Relaxed point defects in Ti2CoAl3 (R-3m)

Each is one defect in a periodic cell, named by the atoms that it adds and removes. Nearby atoms may have rearranged, and its site needn't be the most stable one. Unless it was free, the lattice is the bulk crystal's, which may come from another functional.

One Ti vacancy (Al24Co8Ti15, net moment 14.9 μB), relaxed in r2SCAN:
47
Lattice="-5.0983 2.9435 7.8676 -5.0983 -2.9435 -7.8676 0 -5.887 7.8676" pbc="T T T"
Co -7.502 -1.621 -3.967
Co -2.696 -1.621 -3.967
Co -5.099 -5.732 -3.946
Al -5.099 -3.015 -3.503
Al -6.377 -0.75 -1.993
Al -3.821 -0.75 -1.993
Ti -5.099 -2.976 -0.458
Co -7.632 -4.357 0.011
Co -2.567 -4.357 0.011
Co -5.099 -0.089 -0.022
Ti -5.099 -5.898 0.522
Ti -7.559 -1.516 0.454
Ti -2.639 -1.516 0.454
Al -8.935 0.582 1.871
Al -1.263 0.582 1.871
Al -6.369 -3.718 2.005
Al -3.829 -3.718 2.005
Al -8.932 -3.591 1.983
Al -1.266 -3.591 1.983
Al -5.099 -1.498 1.977
Al -6.374 0.715 1.967
Al -3.824 0.715 1.967
Ti -5.099 -5.985 3.388
Ti -7.625 -1.492 3.46
Ti -2.573 -1.492 3.46
Co -5.099 -2.92 3.955
Ti -7.659 -4.405 4.448
Ti -2.539 -4.405 4.448
Ti -5.099 -0.079 4.437
Al -5.099 -4.445 5.884
Al -8.907 -2.262 5.949
Al -1.291 -2.262 5.949
Al -6.375 -2.23 5.938
Al -3.823 -2.23 5.938
Al -7.622 -0.024 5.907
Al -2.576 -0.024 5.907
Ti -7.625 -4.462 7.334
Ti -2.573 -4.462 7.334
Ti -5.099 0.104 7.385
Co -5.099 2.672 7.844
Ti -5.099 -2.95 8.408
Al -7.651 -2.977 9.834
Al -2.547 -2.977 9.834
Ti -5.099 -2.93 11.243
Al -6.389 -3.703 13.65
Al -3.809 -3.703 13.65
Al -5.099 -1.51 13.758

One Co vacancy (Al24Co7Ti16, net moment 19.9 μB), relaxed in r2SCAN:
47
Lattice="-5.0983 2.9435 7.8676 -5.0983 -2.9435 -7.8676 0 -5.887 7.8676" pbc="T T T"
Co -2.549 -1.472 -3.934
Ti -5.098 -2.943 -3.473
Al -5.098 -7.353 -1.913
Al -8.917 -0.739 -1.913
Al -1.28 -0.739 -1.913
Ti -5.098 -2.943 -0.499
Co -2.549 -4.415 0
Co -5.098 0 0
Ti -5.098 -5.793 0.516
Ti -7.566 -1.519 0.516
Ti -2.631 -1.519 0.516
Al -7.645 -5.889 1.98
Al -2.552 -5.889 1.98
Al -8.922 -3.676 1.98
Al -6.373 -3.679 2.007
Al -3.824 -3.679 2.007
Al -1.274 -3.676 1.98
Al -5.098 -1.472 2.007
Al -6.376 0.734 1.98
Al -3.821 0.734 1.98
Ti -5.098 -5.938 3.396
Ti -7.692 -1.446 3.396
Ti -2.505 -1.446 3.396
Co -5.098 -2.943 3.934
Co 0 -2.943 3.934
Co -2.549 1.472 3.934
Ti -7.692 -4.441 4.472
Ti -2.505 -4.441 4.472
Ti -5.098 0.051 4.472
Al -6.376 -6.621 5.888
Al -3.821 -6.621 5.888
Al -5.098 -4.415 5.861
Al -8.922 -2.211 5.888
Al -6.373 -2.208 5.861
Al -3.824 -2.208 5.861
Al -1.274 -2.211 5.888
Al -7.645 0.002 5.888
Al -2.552 0.002 5.888
Ti -7.566 -4.368 7.351
Ti -2.631 -4.368 7.351
Ti -5.098 -0.094 7.351
Co -2.549 -1.472 7.868
Ti -5.098 -2.943 8.367
Al -8.917 -5.148 9.781
Al -1.28 -5.148 9.781
Al -5.098 1.466 9.781
Ti -5.098 -2.943 11.341

One Al vacancy (Al23Co8Ti16, net moment 24.5 μB), relaxed in r2SCAN:
47
Lattice="-5.0983 2.9435 7.8676 -5.0983 -2.9435 -7.8676 0 -5.887 7.8676" pbc="T T T"
Co -5.076 -5.854 -3.923
Ti -5.159 -2.94 -3.446
Al -3.814 -5.031 -1.976
Al -3.814 -0.856 -1.958
Ti -5.159 -2.947 -0.488
Co -7.647 -4.402 0.006
Co -2.549 -4.326 -0.033
Co -5.076 -0.033 -0.011
Ti -5.084 -5.872 0.503
Ti -7.647 -1.472 0.511
Ti -2.549 -1.488 0.536
Al -2.549 -5.887 1.967
Al -8.919 -3.682 1.984
Al -6.376 -3.682 1.984
Al -3.83 -3.681 1.99
Al -1.268 -3.681 1.99
Al -5.098 -1.472 1.967
Al 0 -1.472 1.967
Ti -5.084 -5.902 3.431
Ti -7.647 -1.456 3.398
Ti -2.549 -1.471 3.423
Co -5.121 -2.91 3.944
Co -2.549 1.459 3.928
Co -7.647 1.383 3.967
Ti -5.038 0.004 4.422
Ti -7.647 -4.375 4.462
Ti -2.549 -4.442 4.456
Al -8.918 -6.612 5.897
Al -6.376 -6.612 5.897
Al -5.098 -4.415 5.901
Al 0 -4.415 5.901
Al -3.82 -2.219 5.905
Al -1.278 -2.219 5.905
Al -6.383 -2.087 5.892
Al -2.549 0 5.901
Al -6.383 2.087 5.909
Ti -2.549 -4.456 7.34
Ti -7.647 -4.389 7.346
Ti -5.038 -0.004 7.38
Co -5.121 2.91 7.857
Ti -5.112 -2.929 8.37
Al -8.928 -5.149 9.812
Al -6.367 -5.149 9.812
Al -3.821 -5.148 9.817
Al -1.277 -5.148 9.817
Al -2.549 -2.943 9.834
Ti -5.112 -2.958 11.298
